Relaxed structures from a DFT study of Co on Ti's site at the prismatic ⟨a⟩ edge dislocation in Ti (P63/mmc)

They can include metastable forms and reference structures, such as a clean host or a free molecule. Learned potentials proposed many of the starting structures, and made any amorphous part.

The defect in the dipole's cell (CoTi647), relaxed in PBEsol with the first 426 atoms held:
648
Lattice="39.0903 0 0 1.3669 30.2865 0 0 0 9.1859" pbc="T T T"
Ti 35.373 1.464 0.001
Ti 38.375 1.549 0.001
Ti 2.349 1.72 0.001
Ti 5.351 1.794 0.001
Ti 8.366 1.8 0.001
Ti 11.387 1.804 0.001
Ti 14.396 1.802 0.001
Ti 36.849 3.979 0.001
Ti 0.764 4.079 0.001
Ti 3.854 4.269 0.001
Ti 6.862 4.295 0.001
Ti 9.87 4.295 0.001
Ti 12.877 4.305 0.001
Ti 38.282 6.525 0.001
Ti 2.228 6.642 0.002
Ti 5.391 6.898 0.001
Ti 8.375 6.884 0.002
Ti 11.351 6.891 0.001
Ti 36.578 9 0.001
Ti 39.423 9.109 0.001
Ti 3.113 9.296 0.001
Ti 5.839 9.607 0.001
Ti 8.523 9.632 0
Ti 11.192 9.638 0.001
Ti 37.869 11.627 0.001
Ti 1.561 11.802 0.001
Ti 4.327 12.024 0.001
Ti 7.117 12.158 0
Ti 9.85 12.176 0
Ti 12.583 12.172 0
Ti 36.386 14.142 0.001
Ti 39.161 14.312 0.001
Ti 2.85 14.49 0
Ti 5.649 14.619 0
Ti 14.035 14.642 0
Ti 8.451 14.713 0
Ti 11.234 14.721 0
Ti 34.924 16.655 0.001
Ti 37.693 16.821 0.001
Ti 1.383 16.986 0.001
Ti 4.19 17.102 0
Ti 15.478 17.134 0
Ti 7.008 17.199 0
Ti 12.66 17.216 0
Ti 9.834 17.254 0
Ti 30.769 19.231 0.002
Ti 33.468 19.152 0.001
Ti 36.209 19.306 0.001
Ti 19.756 19.527 0.001
Ti 38.987 19.47 0.001
Ti 2.712 19.585 0
Ti 16.933 19.626 0.001
Ti 5.546 19.679 0
Ti 8.393 19.742 0
Ti 14.098 19.705 0
Ti 11.25 19.751 0
Ti 34.741 21.741 0.002
Ti 24.06 21.888 0.001
Ti 32.104 21.859 0
Ti 37.467 21.936 0.001
Ti 1.205 22.046 0.001
Ti 21.252 21.999 0.001
Ti 4.048 22.139 0
Ti 18.423 22.095 0.001
Ti 6.919 22.209 0
Ti 9.806 22.24 0
Ti 12.693 22.23 0
Ti 15.567 22.177 0
Ti 26.202 24.34 0.001
Ti 35.342 24.343 0.001
Ti 29.25 24.415 0.001
Ti 32.283 24.418 0.001
Ti 23.085 24.453 0.001
Ti 38.474 24.483 0.001
Ti 2.381 24.583 0.001
Ti 17.145 24.63 0.001
Ti 20.098 24.551 0.001
Ti 5.343 24.656 0.001
Ti 8.299 24.703 0.001
Ti 11.252 24.716 0.001
Ti 14.201 24.69 0
Ti 24.738 26.79 0.001
Ti 27.73 26.785 0.001
Ti 30.761 26.802 0.001
Ti 33.795 26.784 0.001
Ti 36.793 26.791 0.001
Ti 21.702 26.948 0.001
Ti 39.858 26.967 0.001
Ti 3.774 27.076 0.001
Ti 6.763 27.138 0.001
Ti 15.732 27.129 0.001
Ti 18.709 27.059 0.001
Ti 9.754 27.17 0.001
Ti 12.748 27.167 0.001
Ti 32.27 29.225 0.001
Ti 35.273 29.254 0.001
Ti 38.268 29.313 0.001
Ti 2.236 29.48 0.001
Ti 20.234 29.476 0.001
Ti 5.241 29.573 0.001
Ti 8.236 29.614 0.001
Ti 11.249 29.623 0.001
Ti 14.257 29.614 0.001
Ti 17.243 29.571 0.001
Ti 33.896 0.686 2.298
Ti 36.899 0.769 2.298
Ti 0.867 0.935 2.298
Ti 3.864 1.004 2.298
Ti 6.856 1.041 2.298
Ti 9.875 1.048 2.298
Ti 12.889 1.037 2.298
Ti 15.872 0.995 2.297
Ti 35.368 3.178 2.298
Ti 38.373 3.281 2.298
Ti 2.346 3.454 2.298
Ti 5.339 3.489 2.298
Ti 8.357 3.471 2.298
Ti 11.383 3.473 2.298
Ti 14.395 3.491 2.297
Ti 36.776 5.669 2.298
Ti 0.678 5.772 2.298
Ti 3.771 5.925 2.298
Ti 6.843 5.861 2.298
Ti 9.865 5.852 2.298
Ti 12.887 5.869 2.298
Ti 38.002 8.199 2.298
Ti 1.756 8.311 2.298
Ti 7.156 8.42 2.299
Ti 9.861 8.409 2.297
Ti 12.566 8.43 2.298
Ti 4.507 8.522 2.297
Ti 36.501 10.655 2.298
Ti 39.325 10.765 2.298
Ti 3.027 10.933 2.298
Ti 8.491 11.031 2.296
Ti 11.216 11.036 2.297
Ti 5.783 11.106 2.297
Ti 37.844 13.247 2.298
Ti 1.539 13.408 2.297
Ti 4.312 13.583 2.297
Ti 7.101 13.678 2.296
Ti 9.845 13.676 2.296
Ti 12.59 13.691 2.296
Ti 36.382 15.738 2.298
Ti 39.16 15.911 2.297
Ti 2.842 16.089 2.297
Ti 5.642 16.208 2.297
Ti 14.029 16.231 2.296
Ti 8.444 16.283 2.297
Ti 11.225 16.29 2.296
Ti 32.136 18.089 2.298
Ti 34.911 18.2 2.297
Ti 37.671 18.414 2.297
Ti 1.352 18.601 2.297
Ti 4.16 18.729 2.297
Ti 18.306 18.656 2.297
Ti 6.988 18.82 2.297
Ti 12.653 18.835 2.297
Ti 15.484 18.76 2.297
Ti 9.82 18.866 2.297
Ti 28.109 20.615 2.298
Ti 30.764 20.632 2.299
Ti 33.42 20.626 2.297
Ti 25.404 20.86 2.297
Ti 36.125 20.921 2.298
Ti 22.653 21.05 2.297
Ti 38.881 21.12 2.297
Ti 2.621 21.239 2.297
Ti 19.839 21.173 2.297
Ti 5.482 21.335 2.297
Ti 16.987 21.277 2.297
Ti 8.358 21.395 2.297
Ti 11.242 21.402 2.297
Ti 14.12 21.357 2.297
Ti 27.789 23.342 2.298
Ti 30.766 23.388 2.298
Ti 33.743 23.352 2.298
Ti 24.649 23.554 2.298
Ti 36.908 23.605 2.297
Ti 21.61 23.662 2.297
Ti 39.953 23.716 2.297
Ti 3.851 23.811 2.297
Ti 15.668 23.847 2.297
Ti 18.626 23.76 2.297
Ti 6.816 23.886 2.297
Ti 9.772 23.919 2.297
Ti 12.721 23.905 2.297
Ti 26.248 25.973 2.297
Ti 29.251 25.974 2.297
Ti 32.269 25.979 2.297
Ti 35.276 25.988 2.297
Ti 23.175 26.125 2.297
Ti 20.179 26.227 2.297
Ti 38.375 26.168 2.297
Ti 2.291 26.268 2.297
Ti 5.279 26.346 2.297
Ti 17.201 26.312 2.297
Ti 8.265 26.399 2.297
Ti 11.247 26.414 2.297
Ti 14.226 26.38 2.297
Ti 30.754 28.475 2.297
Ti 33.778 28.474 2.297
Ti 36.784 28.528 2.297
Ti 21.695 28.668 2.297
Ti 39.85 28.698 2.297
Ti 3.764 28.789 2.297
Ti 6.75 28.849 2.297
Ti 15.731 28.833 2.297
Ti 18.706 28.764 2.297
Ti 9.744 28.885 2.297
Ti 12.745 28.879 2.297
Ti 35.373 1.464 4.594
Ti 38.375 1.549 4.594
Ti 2.349 1.72 4.594
Ti 5.351 1.794 4.594
Ti 8.366 1.8 4.594
Ti 11.387 1.803 4.594
Ti 14.396 1.802 4.594
Ti 36.849 3.979 4.594
Ti 0.764 4.079 4.594
Ti 3.854 4.269 4.594
Ti 6.862 4.295 4.594
Ti 9.87 4.295 4.594
Ti 12.877 4.305 4.594
Ti 38.282 6.525 4.594
Ti 2.228 6.642 4.595
Ti 5.39 6.898 4.594
Ti 8.375 6.884 4.595
Ti 11.351 6.89 4.594
Ti 36.578 9 4.594
Ti 39.423 9.109 4.594
Ti 3.113 9.296 4.594
Ti 5.839 9.607 4.594
Ti 8.523 9.632 4.593
Ti 11.192 9.638 4.594
Ti 37.869 11.626 4.594
Ti 1.561 11.802 4.594
Ti 4.327 12.024 4.593
Ti 7.117 12.158 4.593
Ti 9.85 12.176 4.593
Ti 12.583 12.172 4.593
Ti 36.386 14.142 4.594
Ti 39.161 14.313 4.594
Ti 2.85 14.49 4.593
Ti 5.649 14.619 4.593
Ti 14.035 14.642 4.593
Ti 8.451 14.714 4.593
Ti 11.234 14.721 4.593
Ti 34.924 16.655 4.594
Ti 37.693 16.821 4.594
Ti 1.383 16.986 4.594
Ti 4.19 17.102 4.593
Ti 15.478 17.134 4.593
Ti 7.008 17.199 4.593
Ti 12.66 17.216 4.593
Ti 9.834 17.254 4.593
Ti 30.769 19.231 4.595
Ti 33.469 19.152 4.594
Ti 36.209 19.306 4.594
Ti 19.756 19.527 4.594
Ti 38.987 19.47 4.594
Ti 2.712 19.585 4.593
Ti 16.933 19.626 4.593
Ti 5.546 19.679 4.593
Ti 8.393 19.742 4.593
Ti 14.098 19.705 4.593
Ti 11.25 19.751 4.593
Ti 26.777 21.735 4.591
Ti 34.741 21.741 4.595
Ti 24.06 21.888 4.594
Ti 29.419 21.854 4.593
Ti 32.104 21.858 4.592
Ti 37.467 21.935 4.594
Ti 1.205 22.046 4.594
Ti 21.252 21.999 4.594
Ti 4.048 22.139 4.593
Ti 18.423 22.095 4.593
Ti 6.919 22.209 4.593
Ti 9.806 22.24 4.593
Ti 12.693 22.23 4.593
Ti 15.567 22.177 4.593
Ti 26.202 24.34 4.594
Ti 35.342 24.343 4.594
Ti 29.249 24.415 4.594
Ti 32.283 24.418 4.594
Ti 23.085 24.453 4.594
Ti 38.474 24.483 4.594
Ti 2.381 24.582 4.593
Ti 17.145 24.63 4.593
Ti 20.098 24.551 4.594
Ti 5.343 24.656 4.594
Ti 8.299 24.703 4.593
Ti 11.252 24.716 4.593
Ti 14.201 24.69 4.593
Ti 24.738 26.79 4.594
Ti 27.73 26.785 4.594
Ti 30.761 26.802 4.594
Ti 33.795 26.784 4.594
Ti 36.793 26.791 4.594
Ti 21.702 26.948 4.594
Ti 39.858 26.967 4.594
Ti 3.774 27.076 4.594
Ti 6.763 27.138 4.594
Ti 15.732 27.129 4.594
Ti 18.709 27.059 4.594
Ti 9.754 27.17 4.594
Ti 12.748 27.167 4.594
Ti 32.27 29.225 4.594
Ti 35.273 29.254 4.594
Ti 38.268 29.313 4.594
Ti 2.236 29.48 4.594
Ti 20.234 29.476 4.594
Ti 5.241 29.573 4.594
Ti 8.236 29.614 4.594
Ti 11.249 29.623 4.594
Ti 14.257 29.615 4.594
Ti 17.243 29.571 4.594
Ti 33.896 0.685 6.891
Ti 36.899 0.769 6.89
Ti 0.867 0.935 6.891
Ti 3.864 1.004 6.89
Ti 6.856 1.041 6.891
Ti 9.875 1.048 6.891
Ti 12.889 1.037 6.89
Ti 15.872 0.995 6.89
Ti 35.368 3.178 6.891
Ti 38.373 3.281 6.891
Ti 2.346 3.454 6.891
Ti 5.339 3.489 6.891
Ti 8.357 3.471 6.891
Ti 11.383 3.473 6.891
Ti 14.395 3.491 6.89
Ti 36.776 5.669 6.891
Ti 0.678 5.773 6.891
Ti 3.771 5.925 6.891
Ti 6.843 5.861 6.89
Ti 9.865 5.852 6.891
Ti 12.887 5.869 6.891
Ti 38.002 8.199 6.891
Ti 1.756 8.311 6.891
Ti 7.156 8.42 6.893
Ti 9.861 8.409 6.89
Ti 12.566 8.43 6.89
Ti 4.507 8.522 6.89
Ti 36.501 10.655 6.891
Ti 39.325 10.765 6.891
Ti 3.027 10.933 6.891
Ti 8.491 11.031 6.889
Ti 11.216 11.037 6.89
Ti 5.783 11.106 6.89
Ti 37.844 13.247 6.891
Ti 1.539 13.408 6.89
Ti 4.312 13.583 6.89
Ti 7.101 13.678 6.889
Ti 9.845 13.676 6.89
Ti 12.59 13.691 6.889
Ti 36.382 15.738 6.891
Ti 39.16 15.911 6.89
Ti 2.842 16.089 6.89
Ti 5.642 16.209 6.89
Ti 14.029 16.231 6.89
Ti 8.444 16.283 6.89
Ti 11.226 16.29 6.89
Ti 32.136 18.089 6.891
Ti 34.912 18.2 6.89
Ti 37.67 18.414 6.89
Ti 1.352 18.601 6.89
Ti 4.16 18.729 6.89
Ti 18.306 18.656 6.89
Ti 6.988 18.82 6.89
Ti 12.653 18.835 6.89
Ti 15.484 18.76 6.89
Ti 9.82 18.866 6.89
Ti 28.108 20.614 6.891
Ti 30.764 20.632 6.891
Ti 33.42 20.626 6.89
Ti 25.404 20.861 6.89
Ti 36.125 20.92 6.891
Ti 22.653 21.05 6.89
Ti 38.881 21.12 6.891
Ti 2.621 21.239 6.89
Ti 19.839 21.173 6.89
Ti 5.482 21.335 6.89
Ti 16.987 21.277 6.89
Ti 8.358 21.395 6.89
Ti 11.242 21.402 6.89
Ti 14.12 21.357 6.89
Ti 27.79 23.342 6.891
Ti 30.766 23.387 6.891
Ti 33.743 23.352 6.891
Ti 24.649 23.554 6.891
Ti 36.907 23.605 6.89
Ti 21.61 23.662 6.89
Ti 39.953 23.716 6.89
Ti 3.851 23.811 6.89
Ti 15.668 23.847 6.89
Ti 18.626 23.76 6.89
Ti 6.816 23.886 6.89
Ti 9.772 23.919 6.89
Ti 12.721 23.905 6.89
Ti 26.248 25.973 6.89
Ti 29.251 25.974 6.89
Ti 32.269 25.979 6.89
Ti 35.276 25.987 6.89
Ti 23.175 26.124 6.89
Ti 20.179 26.227 6.89
Ti 38.375 26.168 6.89
Ti 2.291 26.268 6.89
Ti 5.279 26.346 6.89
Ti 17.201 26.312 6.89
Ti 8.265 26.399 6.89
Ti 11.247 26.414 6.89
Ti 14.226 26.38 6.89
Ti 30.754 28.475 6.89
Ti 33.778 28.474 6.89
Ti 36.784 28.528 6.89
Ti 21.695 28.668 6.89
Ti 39.85 28.698 6.89
Ti 3.764 28.789 6.89
Ti 6.75 28.849 6.89
Ti 15.731 28.832 6.89
Ti 18.706 28.764 6.89
Ti 9.744 28.885 6.89
Ti 12.745 28.879 6.89
Ti 26.777 21.735 9.185
Ti 29.419 21.854 9.185
Ti 26.388 1.419 0.001
Ti 29.373 1.401 0.001
Ti 32.379 1.416 0.001
Ti 23.412 1.466 0.001
Ti 20.43 1.573 0.001
Ti 17.388 1.736 0.001
Ti 24.924 3.925 0.002
Ti 27.847 3.903 0.001
Ti 30.849 3.882 0.001
Ti 33.854 3.912 0.002
Ti 21.929 4.013 0.001
Ti 18.953 4.114 0.001
Ti 15.886 4.289 0.001
Ti 23.478 6.418 0.001
Ti 29.317 6.39 0.001
Ti 32.305 6.383 0.001
Ti 35.295 6.437 0.001
Ti 26.277 6.485 0.001
Ti 20.558 6.577 0.001
Ti 17.498 6.694 0.001
Ti 14.338 6.918 0.001
Ti 30.793 8.893 0.001
Ti 33.694 8.91 0.001
Co 24.983 8.988 0.002
Ti 27.801 8.969 0.002
Ti 19.439 9.185 0.001
Ti 22.419 9.163 0.001
Ti 16.637 9.344 0.001
Ti 13.888 9.623 0.001
Ti 29.372 11.394 0.001
Ti 32.212 11.431 0.001
Ti 26.596 11.478 0.001
Ti 35.053 11.506 0.001
Ti 20.942 11.682 0.001
Ti 23.684 11.66 0.002
Ti 18.16 11.861 0.001
Ti 15.377 12.054 0.001
Ti 27.975 14.018 0.002
Ti 30.79 13.967 0.001
Ti 33.585 14.026 0.001
Ti 25.188 14.092 0.002
Ti 22.413 14.262 0.001
Ti 19.618 14.38 0.001
Ti 16.837 14.525 0.001
Ti 26.642 16.635 0.001
Ti 29.404 16.553 0.002
Ti 32.139 16.573 0.002
Ti 23.853 16.771 0.001
Ti 21.084 16.898 0.001
Ti 18.29 17.033 0.001
Ti 28.068 19.153 0.002
Ti 25.329 19.261 0.001
Ti 22.559 19.408 0.001
Ti 29.247 29.225 0.001
Ti 23.261 29.318 0.001
Ti 26.252 29.254 0.001
Ti 25.093 10.489 2.127
Ti 23.722 8.113 2.24
Ti 27.876 0.645 2.296
Ti 24.877 0.675 2.301
Ti 30.887 0.663 2.298
Ti 21.883 0.758 2.299
Ti 18.854 0.919 2.296
Ti 26.39 3.104 2.304
Ti 29.36 3.119 2.295
Ti 32.364 3.134 2.295
Ti 23.396 3.166 2.288
Ti 20.412 3.289 2.302
Ti 17.382 3.459 2.3
Ti 24.944 5.566 2.321
Ti 27.867 5.593 2.28
Ti 30.825 5.581 2.291
Ti 33.801 5.608 2.294
Ti 22.002 5.684 2.315
Ti 19.039 5.803 2.287
Ti 15.959 5.94 2.295
Ti 26.464 8.095 2.296
Ti 29.346 8.059 2.272
Ti 32.248 8.06 2.298
Ti 35.142 8.112 2.299
Ti 20.859 8.245 2.259
Ti 17.999 8.355 2.3
Ti 15.233 8.542 2.298
Ti 30.81 10.54 2.305
Ti 27.958 10.564 2.327
Ti 33.66 10.572 2.294
Ti 22.28 10.726 2.336
Ti 19.477 10.826 2.3
Ti 16.687 10.975 2.294
Ti 13.926 11.12 2.297
Ti 29.37 13.041 2.283
Ti 26.525 13.082 2.3
Ti 32.21 13.052 2.302
Ti 35.033 13.135 2.299
Ti 23.751 13.205 2.312
Ti 20.947 13.324 2.282
Ti 18.162 13.465 2.3
Ti 15.382 13.613 2.298
Ti 30.781 15.54 2.298
Ti 27.971 15.579 2.31
Ti 33.585 15.617 2.295
Ti 25.187 15.699 2.285
Ti 22.403 15.834 2.308
Ti 19.622 15.988 2.297
Ti 16.835 16.13 2.295
Ti 29.406 18.077 2.296
Ti 26.641 18.167 2.298
Ti 23.876 18.347 2.3
Ti 21.103 18.514 2.295
Ti 24.735 28.512 2.296
Ti 27.736 28.466 2.299
Ti 26.401 1.407 4.594
Ti 29.374 1.4 4.594
Ti 32.384 1.415 4.594
Ti 23.41 1.475 4.594
Ti 20.422 1.571 4.594
Ti 17.393 1.733 4.594
Ti 24.905 3.905 4.594
Ti 27.876 3.906 4.594
Ti 30.866 3.874 4.594
Ti 33.859 3.911 4.594
Ti 21.954 4.008 4.594
Ti 18.955 4.129 4.594
Ti 15.878 4.29 4.594
Ti 26.421 6.421 4.594
Ti 29.368 6.373 4.594
Ti 32.328 6.372 4.594
Ti 35.296 6.435 4.594
Ti 23.489 6.496 4.595
Ti 20.492 6.588 4.594
Ti 17.487 6.682 4.594
Ti 14.339 6.916 4.594
Ti 27.942 8.873 4.594
Ti 30.798 8.871 4.594
Ti 33.697 8.914 4.594
Ti 22.245 9.004 4.594
Ti 25.069 8.99 4.594
Ti 19.439 9.177 4.594
Ti 16.632 9.35 4.594
Ti 13.886 9.621 4.594
Ti 29.386 11.436 4.594
Ti 32.23 11.426 4.594
Ti 26.497 11.457 4.595
Ti 35.053 11.504 4.594
Ti 23.792 11.581 4.594
Ti 20.93 11.724 4.594
Ti 18.146 11.856 4.594
Ti 15.377 12.052 4.593
Ti 27.989 13.969 4.594
Ti 30.776 13.966 4.594
Ti 33.584 14.035 4.594
Ti 25.196 14.143 4.594
Ti 22.397 14.21 4.594
Ti 19.632 14.38 4.594
Ti 16.839 14.53 4.593
Ti 26.63 16.639 4.595
Ti 29.41 16.563 4.594
Ti 32.143 16.568 4.595
Ti 23.863 16.761 4.594
Ti 21.08 16.905 4.594
Ti 18.288 17.031 4.594
Ti 28.07 19.15 4.595
Ti 25.331 19.265 4.594
Ti 22.556 19.405 4.594
Ti 29.25 29.226 4.594
Ti 23.265 29.317 4.594
Ti 26.246 29.251 4.594
Ti 27.876 0.645 6.893
Ti 24.877 0.675 6.887
Ti 30.887 0.663 6.89
Ti 21.882 0.758 6.889
Ti 18.854 0.919 6.892
Ti 26.39 3.104 6.884
Ti 29.36 3.118 6.893
Ti 32.364 3.134 6.893
Ti 23.396 3.166 6.9
Ti 20.412 3.289 6.886
Ti 17.382 3.459 6.887
Ti 24.945 5.566 6.868
Ti 27.867 5.593 6.909
Ti 30.825 5.581 6.897
Ti 33.801 5.608 6.895
Ti 22.001 5.684 6.873
Ti 19.039 5.803 6.9
Ti 15.959 5.94 6.893
Ti 23.722 8.114 6.948
Ti 26.464 8.096 6.893
Ti 29.346 8.058 6.916
Ti 32.249 8.059 6.89
Ti 35.142 8.112 6.89
Ti 20.859 8.245 6.929
Ti 17.999 8.355 6.888
Ti 15.233 8.542 6.89
Ti 30.81 10.54 6.883
Ti 27.958 10.563 6.861
Ti 33.66 10.572 6.894
Ti 22.28 10.726 6.852
Ti 19.477 10.826 6.887
Ti 16.687 10.976 6.893
Ti 13.926 11.12 6.889
Ti 29.37 13.042 6.906
Ti 26.525 13.083 6.888
Ti 32.21 13.052 6.887
Ti 35.033 13.135 6.889
Ti 23.751 13.204 6.876
Ti 20.947 13.324 6.905
Ti 18.162 13.465 6.886
Ti 15.382 13.613 6.889
Ti 30.781 15.54 6.89
Ti 27.971 15.579 6.879
Ti 33.585 15.617 6.893
Ti 25.186 15.699 6.903
Ti 22.403 15.834 6.879
Ti 19.622 15.987 6.89
Ti 16.835 16.13 6.891
Ti 29.406 18.077 6.893
Ti 26.641 18.167 6.891
Ti 23.876 18.347 6.888
Ti 21.103 18.514 6.892
Ti 24.735 28.512 6.892
Ti 27.736 28.465 6.889
Ti 25.091 10.49 7.06

The host alone in the perfect supercell (Ti256), relaxed in PBEsol:
256
Lattice="23.2114 0 0 11.6057 20.1017 0 0 0 9.1859" pbc="T T T"
Ti 2.901 1.675 0
Ti 5.803 1.675 0
Ti 8.704 1.675 0
Ti 11.606 1.675 0
Ti 14.507 1.675 0
Ti 17.409 1.675 0
Ti 20.31 1.675 0
Ti 23.211 1.675 0
Ti 4.352 4.188 0
Ti 7.254 4.188 0
Ti 10.155 4.188 0
Ti 13.056 4.188 0
Ti 15.958 4.188 0
Ti 18.859 4.188 0
Ti 21.761 4.188 0
Ti 24.662 4.188 0
Ti 5.803 6.701 0
Ti 8.704 6.701 0
Ti 11.606 6.701 0
Ti 14.507 6.701 0
Ti 17.409 6.701 0
Ti 20.31 6.701 0
Ti 23.211 6.701 0
Ti 26.113 6.701 0
Ti 7.254 9.213 0
Ti 10.155 9.213 0
Ti 13.056 9.213 0
Ti 15.958 9.213 0
Ti 18.859 9.213 0
Ti 21.761 9.213 0
Ti 24.662 9.213 0
Ti 27.564 9.213 0
Ti 8.704 11.726 0
Ti 11.606 11.726 0
Ti 14.507 11.726 0
Ti 17.409 11.726 0
Ti 20.31 11.726 0
Ti 23.211 11.726 0
Ti 26.113 11.726 0
Ti 29.014 11.726 0
Ti 10.155 14.239 0
Ti 13.056 14.239 0
Ti 15.958 14.239 0
Ti 18.859 14.239 0
Ti 21.761 14.239 0
Ti 24.662 14.239 0
Ti 27.564 14.239 0
Ti 30.465 14.239 0
Ti 11.606 16.751 0
Ti 14.507 16.751 0
Ti 17.409 16.751 0
Ti 20.31 16.751 0
Ti 23.211 16.751 0
Ti 26.113 16.751 0
Ti 29.014 16.751 0
Ti 31.916 16.751 0
Ti 13.056 19.264 0
Ti 15.958 19.264 0
Ti 18.859 19.264 0
Ti 21.761 19.264 0
Ti 24.662 19.264 0
Ti 27.564 19.264 0
Ti 30.465 19.264 0
Ti 33.366 19.264 0
Ti 1.451 0.838 2.296
Ti 4.352 0.838 2.296
Ti 7.254 0.838 2.296
Ti 10.155 0.838 2.296
Ti 13.056 0.838 2.296
Ti 15.958 0.838 2.296
Ti 18.859 0.838 2.296
Ti 21.761 0.838 2.296
Ti 2.901 3.35 2.296
Ti 5.803 3.35 2.296
Ti 8.704 3.35 2.296
Ti 11.606 3.35 2.296
Ti 14.507 3.35 2.296
Ti 17.409 3.35 2.296
Ti 20.31 3.35 2.296
Ti 23.211 3.35 2.296
Ti 4.352 5.863 2.296
Ti 7.254 5.863 2.296
Ti 10.155 5.863 2.296
Ti 13.056 5.863 2.296
Ti 15.958 5.863 2.296
Ti 18.859 5.863 2.296
Ti 21.761 5.863 2.296
Ti 24.662 5.863 2.296
Ti 5.803 8.376 2.296
Ti 8.704 8.376 2.296
Ti 11.606 8.376 2.296
Ti 14.507 8.376 2.296
Ti 17.409 8.376 2.296
Ti 20.31 8.376 2.296
Ti 23.211 8.376 2.296
Ti 26.113 8.376 2.296
Ti 7.254 10.888 2.296
Ti 10.155 10.888 2.296
Ti 13.056 10.888 2.296
Ti 15.958 10.888 2.296
Ti 18.859 10.888 2.296
Ti 21.761 10.888 2.296
Ti 24.662 10.888 2.296
Ti 27.564 10.888 2.296
Ti 8.704 13.401 2.296
Ti 11.606 13.401 2.296
Ti 14.507 13.401 2.296
Ti 17.409 13.401 2.296
Ti 20.31 13.401 2.296
Ti 23.211 13.401 2.296
Ti 26.113 13.401 2.296
Ti 29.014 13.401 2.296
Ti 10.155 15.914 2.296
Ti 13.056 15.914 2.296
Ti 15.958 15.914 2.296
Ti 18.859 15.914 2.296
Ti 21.761 15.914 2.296
Ti 24.662 15.914 2.296
Ti 27.564 15.914 2.296
Ti 30.465 15.914 2.296
Ti 11.606 18.427 2.296
Ti 14.507 18.427 2.296
Ti 17.409 18.427 2.296
Ti 20.31 18.427 2.296
Ti 23.211 18.427 2.296
Ti 26.113 18.427 2.296
Ti 29.014 18.427 2.296
Ti 31.916 18.427 2.296
Ti 2.901 1.675 4.593
Ti 5.803 1.675 4.593
Ti 8.704 1.675 4.593
Ti 11.606 1.675 4.593
Ti 14.507 1.675 4.593
Ti 17.409 1.675 4.593
Ti 20.31 1.675 4.593
Ti 23.211 1.675 4.593
Ti 4.352 4.188 4.593
Ti 7.254 4.188 4.593
Ti 10.155 4.188 4.593
Ti 13.056 4.188 4.593
Ti 15.958 4.188 4.593
Ti 18.859 4.188 4.593
Ti 21.761 4.188 4.593
Ti 24.662 4.188 4.593
Ti 5.803 6.701 4.593
Ti 8.704 6.701 4.593
Ti 11.606 6.701 4.593
Ti 14.507 6.701 4.593
Ti 17.409 6.701 4.593
Ti 20.31 6.701 4.593
Ti 23.211 6.701 4.593
Ti 26.113 6.701 4.593
Ti 7.254 9.213 4.593
Ti 10.155 9.213 4.593
Ti 13.056 9.213 4.593
Ti 15.958 9.213 4.593
Ti 18.859 9.213 4.593
Ti 21.761 9.213 4.593
Ti 24.662 9.213 4.593
Ti 27.564 9.213 4.593
Ti 8.704 11.726 4.593
Ti 11.606 11.726 4.593
Ti 14.507 11.726 4.593
Ti 17.409 11.726 4.593
Ti 20.31 11.726 4.593
Ti 23.211 11.726 4.593
Ti 26.113 11.726 4.593
Ti 29.014 11.726 4.593
Ti 10.155 14.239 4.593
Ti 13.056 14.239 4.593
Ti 15.958 14.239 4.593
Ti 18.859 14.239 4.593
Ti 21.761 14.239 4.593
Ti 24.662 14.239 4.593
Ti 27.564 14.239 4.593
Ti 30.465 14.239 4.593
Ti 11.606 16.751 4.593
Ti 14.507 16.751 4.593
Ti 17.409 16.751 4.593
Ti 20.31 16.751 4.593
Ti 23.211 16.751 4.593
Ti 26.113 16.751 4.593
Ti 29.014 16.751 4.593
Ti 31.916 16.751 4.593
Ti 13.056 19.264 4.593
Ti 15.958 19.264 4.593
Ti 18.859 19.264 4.593
Ti 21.761 19.264 4.593
Ti 24.662 19.264 4.593
Ti 27.564 19.264 4.593
Ti 30.465 19.264 4.593
Ti 33.366 19.264 4.593
Ti 1.451 0.838 6.889
Ti 4.352 0.838 6.889
Ti 7.254 0.838 6.889
Ti 10.155 0.838 6.889
Ti 13.056 0.838 6.889
Ti 15.958 0.838 6.889
Ti 18.859 0.838 6.889
Ti 21.761 0.838 6.889
Ti 2.901 3.35 6.889
Ti 5.803 3.35 6.889
Ti 8.704 3.35 6.889
Ti 11.606 3.35 6.889
Ti 14.507 3.35 6.889
Ti 17.409 3.35 6.889
Ti 20.31 3.35 6.889
Ti 23.211 3.35 6.889
Ti 4.352 5.863 6.889
Ti 7.254 5.863 6.889
Ti 10.155 5.863 6.889
Ti 13.056 5.863 6.889
Ti 15.958 5.863 6.889
Ti 18.859 5.863 6.889
Ti 21.761 5.863 6.889
Ti 24.662 5.863 6.889
Ti 5.803 8.376 6.889
Ti 8.704 8.376 6.889
Ti 11.606 8.376 6.889
Ti 14.507 8.376 6.889
Ti 17.409 8.376 6.889
Ti 20.31 8.376 6.889
Ti 23.211 8.376 6.889
Ti 26.113 8.376 6.889
Ti 7.254 10.888 6.889
Ti 10.155 10.888 6.889
Ti 13.056 10.888 6.889
Ti 15.958 10.888 6.889
Ti 18.859 10.888 6.889
Ti 21.761 10.888 6.889
Ti 24.662 10.888 6.889
Ti 27.564 10.888 6.889
Ti 8.704 13.401 6.889
Ti 11.606 13.401 6.889
Ti 14.507 13.401 6.889
Ti 17.409 13.401 6.889
Ti 20.31 13.401 6.889
Ti 23.211 13.401 6.889
Ti 26.113 13.401 6.889
Ti 29.014 13.401 6.889
Ti 10.155 15.914 6.889
Ti 13.056 15.914 6.889
Ti 15.958 15.914 6.889
Ti 18.859 15.914 6.889
Ti 21.761 15.914 6.889
Ti 24.662 15.914 6.889
Ti 27.564 15.914 6.889
Ti 30.465 15.914 6.889
Ti 11.606 18.427 6.889
Ti 14.507 18.427 6.889
Ti 17.409 18.427 6.889
Ti 20.31 18.427 6.889
Ti 23.211 18.427 6.889
Ti 26.113 18.427 6.889
Ti 29.014 18.427 6.889
Ti 31.916 18.427 6.889
